Relaxed structures from a DFT study of CH3CHO adsorbed on W(110)

They can include metastable forms and reference structures, such as a clean host or a free molecule. Learned potentials proposed many of the starting structures, and made any amorphous part.

A slab (C2H4OW64), relaxed in rev-vdW-DF2 with the first 32 atoms held:
71
Lattice="10.9878 0 0 -3.6626 10.3594 0 0 0 25" pbc="T T F"
W 0 0 6
W 2.747 0 6
W 5.494 0 6
W 8.241 0 6
W -0.916 2.59 6
W 1.831 2.59 6
W 4.578 2.59 6
W 7.325 2.59 6
W -1.831 5.18 6
W 0.916 5.18 6
W 3.663 5.18 6
W 6.41 5.18 6
W -2.747 7.769 6
W 0 7.769 6
W 2.747 7.769 6
W 5.494 7.769 6
W 0.916 1.295 8.243
W 3.663 1.295 8.243
W 6.41 1.295 8.243
W 9.156 1.295 8.243
W 0 3.885 8.243
W 2.747 3.885 8.243
W 5.494 3.885 8.243
W 8.241 3.885 8.243
W -0.916 6.475 8.243
W 1.831 6.475 8.243
W 4.578 6.475 8.243
W 7.325 6.475 8.243
W -1.831 9.064 8.243
W 0.916 9.064 8.243
W 3.663 9.064 8.243
W 6.41 9.064 8.243
W 5.498 0.004 10.493
W 8.254 0.004 10.473
W 1.832 2.585 10.488
W 4.571 2.592 10.481
W 7.322 2.592 10.494
W 10.071 2.589 10.495
W 0.92 5.168 10.485
W 3.652 5.183 10.488
W 6.406 5.18 10.486
W 9.153 5.182 10.495
W 0.002 7.763 10.504
W 2.734 7.773 10.502
W 5.49 7.775 10.483
W 8.235 7.775 10.479
W -0.903 10.349 10.497
W -3.657 10.358 10.488
W 6.404 1.341 12.634
W 9.161 1.292 12.65
W -0.969 6.454 12.623
W 4.581 6.47 12.649
W 0.918 1.294 12.655
W 3.67 1.297 12.65
W 0.002 3.881 12.655
W 2.741 3.9 12.658
W 5.487 3.892 12.656
W 8.24 3.877 12.662
W 1.867 6.454 12.713
W 7.308 6.474 12.655
W -1.855 9.053 12.654
W 3.663 9.059 12.673
W 6.402 9.058 12.653
W 0.903 9.066 12.761
O 1.403 7.736 14.396
H 3.366 8.453 14.618
C 2.272 8.838 14.553
H 6.284 0.187 15.81
C 1.966 9.664 15.781
H 0.921 10.007 15.777
H 2.13 9.066 16.693

A slab (C2H4OW64), relaxed in rev-vdW-DF2 with the first 32 atoms held:
71
Lattice="10.9878 0 0 -3.6626 10.3594 0 0 0 25" pbc="T T F"
W 0 0 6
W 2.747 0 6
W 5.494 0 6
W 8.241 0 6
W -0.916 2.59 6
W 1.831 2.59 6
W 4.578 2.59 6
W 7.325 2.59 6
W -1.831 5.18 6
W 0.916 5.18 6
W 3.663 5.18 6
W 6.41 5.18 6
W -2.747 7.769 6
W 0 7.769 6
W 2.747 7.769 6
W 5.494 7.769 6
W 0.916 1.295 8.243
W 3.663 1.295 8.243
W 6.41 1.295 8.243
W 9.156 1.295 8.243
W 0 3.885 8.243
W 2.747 3.885 8.243
W 5.494 3.885 8.243
W 8.241 3.885 8.243
W -0.916 6.475 8.243
W 1.831 6.475 8.243
W 4.578 6.475 8.243
W 7.325 6.475 8.243
W -1.831 9.064 8.243
W 0.916 9.064 8.243
W 3.663 9.064 8.243
W 6.41 9.064 8.243
W 0 0.001 10.493
W 5.494 0.001 10.491
W 8.235 0.008 10.49
W 1.82 2.565 10.46
W 4.574 2.595 10.504
W 7.308 2.599 10.494
W 10.064 2.589 10.485
W -1.831 5.179 10.482
W 0.923 5.178 10.492
W 3.667 5.185 10.501
W 6.399 5.186 10.504
W -2.739 7.771 10.49
W 0.016 7.761 10.494
W 2.755 7.769 10.498
W 5.499 7.793 10.469
W -0.911 10.352 10.492
W 0.91 1.277 12.647
W 2.679 3.824 12.648
W -0.03 3.877 12.642
W 7.368 6.502 12.634
W 6.408 9.068 12.649
W 3.661 1.28 12.657
W 6.389 1.318 12.66
W 9.145 1.299 12.654
W 5.509 3.901 12.732
W 8.217 3.912 12.656
W 1.872 6.437 12.721
W -0.875 6.457 12.655
W 4.61 6.535 12.697
W 0.932 9.044 12.657
W -1.824 9.064 12.66
W 3.664 9.069 12.656
O 4.619 5.202 14.292
C 3.161 5.224 14.411
H 2.881 4.092 14.598
C 2.747 5.881 15.72
H 3.075 6.929 15.746
H 1.653 5.851 15.835
H 3.207 5.348 16.57

A slab (C2H4OW64), relaxed in rev-vdW-DF2 with the first 32 atoms held:
71
Lattice="10.9878 0 0 -3.6626 10.3594 0 0 0 25" pbc="T T F"
W 0 0 6
W 2.747 0 6
W 5.494 0 6
W 8.241 0 6
W -0.916 2.59 6
W 1.831 2.59 6
W 4.578 2.59 6
W 7.325 2.59 6
W -1.831 5.18 6
W 0.916 5.18 6
W 3.663 5.18 6
W 6.41 5.18 6
W -2.747 7.769 6
W 0 7.769 6
W 2.747 7.769 6
W 5.494 7.769 6
W 0.916 1.295 8.243
W 3.663 1.295 8.243
W 6.41 1.295 8.243
W 9.156 1.295 8.243
W 0 3.885 8.243
W 2.747 3.885 8.243
W 5.494 3.885 8.243
W 8.241 3.885 8.243
W -0.916 6.475 8.243
W 1.831 6.475 8.243
W 4.578 6.475 8.243
W 7.325 6.475 8.243
W -1.831 9.064 8.243
W 0.916 9.064 8.243
W 3.663 9.064 8.243
W 6.41 9.064 8.243
W 2.759 0.03 10.457
W 5.504 0 10.486
W -0.915 2.587 10.493
W 1.826 2.599 10.49
W 4.578 2.588 10.493
W 7.332 2.583 10.492
W 0.896 5.191 10.496
W 3.653 5.178 10.487
W 6.399 5.152 10.461
W 9.146 5.184 10.503
W -0.01 7.772 10.493
W 2.747 7.77 10.483
W 5.505 7.763 10.504
W 8.239 7.763 10.502
W 4.597 10.349 10.497
W -3.659 10.354 10.504
W 3.668 1.314 12.646
W 5.493 3.878 12.648
W 4.534 6.445 12.636
W -1.757 9.144 12.631
W 0.956 9.082 12.642
W 0.917 1.312 12.658
W 6.422 1.289 12.66
W 9.177 1.267 12.663
W -0.014 3.893 12.65
W 2.737 3.887 12.66
W 8.233 3.873 12.653
W 7.27 6.398 12.679
W 1.804 6.497 12.651
W 3.69 9.036 12.661
W 6.402 9.037 12.74
W -0.956 6.519 12.754
O 7.338 7.713 14.3
C -2.199 7.772 14.359
H -1.967 8.863 14.671
H -0.906 6.039 14.946
C -1.555 6.858 15.388
H 8.654 6.321 15.949
H -0.897 7.416 16.069

A slab (C2H4OW64), relaxed in rev-vdW-DF2 with the first 32 atoms held:
71
Lattice="10.9878 0 0 -3.6626 10.3594 0 0 0 25" pbc="T T F"
W 0 0 6
W 2.747 0 6
W 5.494 0 6
W 8.241 0 6
W -0.916 2.59 6
W 1.831 2.59 6
W 4.578 2.59 6
W 7.325 2.59 6
W -1.831 5.18 6
W 0.916 5.18 6
W 3.663 5.18 6
W 6.41 5.18 6
W -2.747 7.769 6
W 0 7.769 6
W 2.747 7.769 6
W 5.494 7.769 6
W 0.916 1.295 8.243
W 3.663 1.295 8.243
W 6.41 1.295 8.243
W 9.156 1.295 8.243
W 0 3.885 8.243
W 2.747 3.885 8.243
W 5.494 3.885 8.243
W 8.241 3.885 8.243
W -0.916 6.475 8.243
W 1.831 6.475 8.243
W 4.578 6.475 8.243
W 7.325 6.475 8.243
W -1.831 9.064 8.243
W 0.916 9.064 8.243
W 3.663 9.064 8.243
W 6.41 9.064 8.243
W 0 0.001 10.487
W 5.485 0.005 10.495
W 8.236 0.003 10.486
W -0.912 2.591 10.485
W 1.847 2.583 10.504
W 4.584 2.594 10.501
W 7.324 2.593 10.497
W -1.828 5.177 10.491
W 0.918 5.176 10.482
W 3.668 5.174 10.499
W 6.425 5.183 10.474
W 0.004 7.767 10.489
W 2.746 7.766 10.482
W 5.494 7.769 10.491
W 8.24 7.766 10.494
W -0.924 10.343 10.463
W 0.913 1.286 12.649
W 4.584 6.499 12.64
W -1.826 9.062 12.643
W 0.917 9.059 12.648
W 6.477 1.254 12.672
W 9.171 1.298 12.658
W 0.015 3.879 12.657
W 2.701 3.929 12.688
W 5.529 3.88 12.697
W 8.234 3.889 12.659
W -0.91 6.467 12.657
W 1.846 6.464 12.657
W 7.329 6.467 12.655
W 3.66 9.056 12.659
W 6.419 9.062 12.657
W 3.663 1.244 12.752
O 4.095 3.235 14.126
C 4.031 1.91 14.797
H 6.209 1.556 14.953
H 3.14 1.939 15.44
C 5.282 1.631 15.58
H 5.18 0.665 16.094
H 5.497 2.421 16.322

A slab (C2H4OW64), relaxed in rev-vdW-DF2 with the first 32 atoms held:
71
Lattice="10.9878 0 0 -3.6626 10.3594 0 0 0 25" pbc="T T F"
W 0 0 6
W 2.747 0 6
W 5.494 0 6
W 8.241 0 6
W -0.916 2.59 6
W 1.831 2.59 6
W 4.578 2.59 6
W 7.325 2.59 6
W -1.831 5.18 6
W 0.916 5.18 6
W 3.663 5.18 6
W 6.41 5.18 6
W -2.747 7.769 6
W 0 7.769 6
W 2.747 7.769 6
W 5.494 7.769 6
W 0.916 1.295 8.243
W 3.663 1.295 8.243
W 6.41 1.295 8.243
W 9.156 1.295 8.243
W 0 3.885 8.243
W 2.747 3.885 8.243
W 5.494 3.885 8.243
W 8.241 3.885 8.243
W -0.916 6.475 8.243
W 1.831 6.475 8.243
W 4.578 6.475 8.243
W 7.325 6.475 8.243
W -1.831 9.064 8.243
W 0.916 9.064 8.243
W 3.663 9.064 8.243
W 6.41 9.064 8.243
W 5.485 0.005 10.499
W 8.225 0.015 10.498
W 10.978 0.001 10.488
W -0.915 2.591 10.491
W 1.839 2.582 10.503
W 4.583 2.591 10.509
W 7.319 2.598 10.504
W -1.819 5.178 10.489
W 0.932 5.164 10.494
W 3.675 5.169 10.501
W 6.434 5.2 10.458
W -2.747 7.768 10.49
W 0.004 7.759 10.486
W 2.747 7.766 10.482
W 5.492 7.778 10.487
W -0.941 10.336 10.451
W 4.589 6.52 12.64
W 7.34 6.479 12.644
W 0.914 9.025 12.644
W -1.838 9.062 12.639
W 3.636 1.2 12.663
W 0.906 1.285 12.655
W 6.402 1.276 12.738
W 9.136 1.303 12.663
W 0.033 3.874 12.658
W 2.771 3.884 12.732
W 8.249 3.895 12.657
W 5.553 3.968 12.673
W 1.867 6.445 12.656
W -0.904 6.466 12.658
W 3.635 9.079 12.662
W 6.41 9.071 12.658
O 4.331 3.349 14.231
C 4.673 1.926 14.45
H 5.823 1.916 14.627
H 3.009 1.487 15.772
C 4.107 1.451 15.782
H 4.42 0.413 15.961
H 4.476 2.086 16.605
